Relaxed surfaces of ZrGaCoNiAl4 (I4mm)

Miller indices refer to the conventional cell with roughly a = 4.0 Å, c = 14.6 Å. A slab's termination, or an adsorbate's site, needn't be the most stable one. Unless it was free, the lattice is the bulk crystal's, which may come from another functional.

A (001) slab (16 Al, 4 Co, 4 Ga, 4 Ni and 4 Zr atoms), relaxed in RPBE with the first 16 atoms held:
32
Lattice="5.6762 0 0 0 5.6762 0 0 0 27.7002" pbc="T T F"
Ga 0 0 6.215
Ga 2.838 2.838 6.215
Zr 2.838 0 6.385
Zr 0 2.838 6.385
Al 1.419 1.419 8.479
Al 4.257 1.419 8.479
Al 1.419 4.257 8.479
Al 4.257 4.257 8.479
Co 2.838 0 9.813
Co 0 2.838 9.813
Ni 0 0 10.129
Ni 2.838 2.838 10.129
Al 1.419 1.419 11.497
Al 4.257 1.419 11.497
Al 1.419 4.257 11.497
Al 4.257 4.257 11.497
Ga 2.838 0 13.672
Ga 0 2.838 13.672
Zr 0 0 13.766
Zr 2.838 2.838 13.766
Al 1.419 1.419 15.928
Al 4.257 1.419 15.928
Al 1.419 4.257 15.928
Al 4.257 4.257 15.928
Co 0 0 17.335
Co 2.838 2.838 17.335
Ni 2.838 0 17.528
Ni 0 2.838 17.528
Al 1.419 1.419 18.837
Al 4.257 1.419 18.837
Al 1.419 4.257 18.837
Al 4.257 4.257 18.837

A (001) slab (16 Al, 4 Co, 4 Ga, 4 Ni and 4 Zr atoms), relaxed in RPBE with the first 16 atoms held:
32
Lattice="5.6762 0 0 0 5.6762 0 0 0 27.7002" pbc="T T F"
Al 1.419 1.419 6.373
Al 4.257 1.419 6.373
Al 1.419 4.257 6.373
Al 4.257 4.257 6.373
Ni 2.838 0 7.681
Ni 0 2.838 7.681
Co 0 0 7.875
Co 2.838 2.838 7.875
Al 1.419 1.419 9.282
Al 4.257 1.419 9.282
Al 1.419 4.257 9.282
Al 4.257 4.257 9.282
Zr 0 0 11.455
Ga 2.838 0 11.497
Ga 0 2.838 11.497
Zr 2.838 2.838 11.455
Al 1.419 1.419 13.712
Al 4.257 1.419 13.712
Al 1.419 4.257 13.712
Al 4.257 4.257 13.712
Ni 0 0 15.07
Ni 2.838 2.838 15.07
Co 2.838 0 15.404
Co 0 2.838 15.404
Al 1.419 1.419 16.73
Al 4.257 1.419 16.73
Al 1.419 4.257 16.73
Al 4.257 4.257 16.73
Zr 2.838 0 18.825
Zr 0 2.838 18.825
Ga 0 0 18.996
Ga 2.838 2.838 18.996

A (001) slab with N added as an adsorbate (32 Al, 8 Co, 8 Ga, 1 N, 8 Ni and 8 Zr atoms), relaxed in RPBE with the first 32 atoms held:
65
Lattice="5.6762 5.6762 0 -5.6762 5.6762 0 0 0 27.7002" pbc="T T F"
Ga 0 0 6.215
Ga -2.838 2.838 6.215
Ga 2.838 2.838 6.215
Ga 0 5.676 6.215
Zr 0 2.838 6.385
Zr -2.838 5.676 6.385
Zr 2.838 5.676 6.385
Zr 0 8.514 6.385
Al -1.419 1.419 8.479
Al 1.419 1.419 8.479
Al -4.257 4.257 8.479
Al -1.419 4.257 8.479
Al 1.419 4.257 8.479
Al 4.257 4.257 8.479
Al -1.419 7.095 8.479
Al 1.419 7.095 8.479
Co 0 2.838 9.813
Co -2.838 5.676 9.813
Co 2.838 5.676 9.813
Co 0 8.514 9.813
Ni 0 0 10.129
Ni -2.838 2.838 10.129
Ni 2.838 2.838 10.129
Ni 0 5.676 10.129
Al -1.419 1.419 11.497
Al 1.419 1.419 11.497
Al -4.257 4.257 11.497
Al -1.419 4.257 11.497
Al 1.419 4.257 11.497
Al 4.257 4.257 11.497
Al -1.419 7.095 11.497
Al 1.419 7.095 11.497
Ga 0 2.836 13.691
Ga -2.84 5.676 13.691
Ga 2.84 5.676 13.691
Ga 0 8.517 13.691
Zr 0 0 13.781
Zr -2.838 2.838 13.758
Zr 2.838 2.838 13.758
Zr 0 5.676 13.751
Al -1.449 1.449 15.938
Al 1.449 1.449 15.938
Al -4.227 4.227 15.938
Al -1.433 4.243 15.939
Al 1.433 4.243 15.939
Al 4.227 4.227 15.938
Al -1.433 7.109 15.939
Al 1.433 7.109 15.939
Co 0 0 17.133
Co 0 5.676 17.189
Co -2.838 2.838 17.508
Co 2.838 2.838 17.508
Ni 0 2.886 17.564
Ni -2.79 5.676 17.564
Ni 2.79 5.676 17.564
Ni 0 8.467 17.564
Al -1.359 1.359 18.83
Al 1.359 1.359 18.83
Al -4.317 4.317 18.83
Al 4.317 4.317 18.83
Al -1.357 4.319 18.919
Al 1.357 4.319 18.919
Al -1.357 7.033 18.919
Al 1.357 7.033 18.919
N 0 0 19.42

A (001) slab with N added as an adsorbate (32 Al, 8 Co, 8 Ga, 1 N, 8 Ni and 8 Zr atoms), relaxed in RPBE with the first 32 atoms held:
65
Lattice="5.6762 5.6762 0 -5.6762 5.6762 0 0 0 27.7002" pbc="T T F"
Ga 0 0 6.215
Ga -2.838 2.838 6.215
Ga 2.838 2.838 6.215
Ga 0 5.676 6.215
Zr 0 2.838 6.385
Zr -2.838 5.676 6.385
Zr 2.838 5.676 6.385
Zr 0 8.514 6.385
Al -1.419 1.419 8.479
Al 1.419 1.419 8.479
Al -4.257 4.257 8.479
Al -1.419 4.257 8.479
Al 1.419 4.257 8.479
Al 4.257 4.257 8.479
Al -1.419 7.095 8.479
Al 1.419 7.095 8.479
Co 0 2.838 9.813
Co -2.838 5.676 9.813
Co 2.838 5.676 9.813
Co 0 8.514 9.813
Ni 0 0 10.129
Ni -2.838 2.838 10.129
Ni 2.838 2.838 10.129
Ni 0 5.676 10.129
Al -1.419 1.419 11.497
Al 1.419 1.419 11.497
Al -4.257 4.257 11.497
Al -1.419 4.257 11.497
Al 1.419 4.257 11.497
Al 4.257 4.257 11.497
Al -1.419 7.095 11.497
Al 1.419 7.095 11.497
Ga 0 2.838 13.713
Ga -2.838 5.676 13.689
Ga 2.838 5.676 13.689
Ga 0 8.514 13.71
Zr 0 5.685 13.754
Zr -2.83 8.514 13.754
Zr 2.83 8.514 13.754
Zr 0 11.344 13.754
Al -4.241 4.273 15.948
Al -1.44 4.278 15.933
Al 1.44 4.278 15.933
Al 4.241 4.273 15.948
Al -4.236 7.074 15.933
Al -1.435 7.079 15.948
Al 1.435 7.079 15.948
Al 4.236 7.074 15.933
Ni 0 2.838 17.266
Co 0 5.686 17.412
Co -2.828 8.514 17.412
Co 2.828 8.514 17.412
Co 0 11.342 17.412
Ni 0 8.514 17.497
Ni -2.838 5.676 17.623
Ni 2.838 5.676 17.623
Al -1.337 1.501 18.844
Al 1.337 1.501 18.844
Al -1.337 4.175 18.844
Al 1.337 4.175 18.844
Al -1.413 7.101 18.862
Al 1.413 7.101 18.862
Al -1.413 9.927 18.862
Al 1.413 9.927 18.862
N 0 2.838 19.588
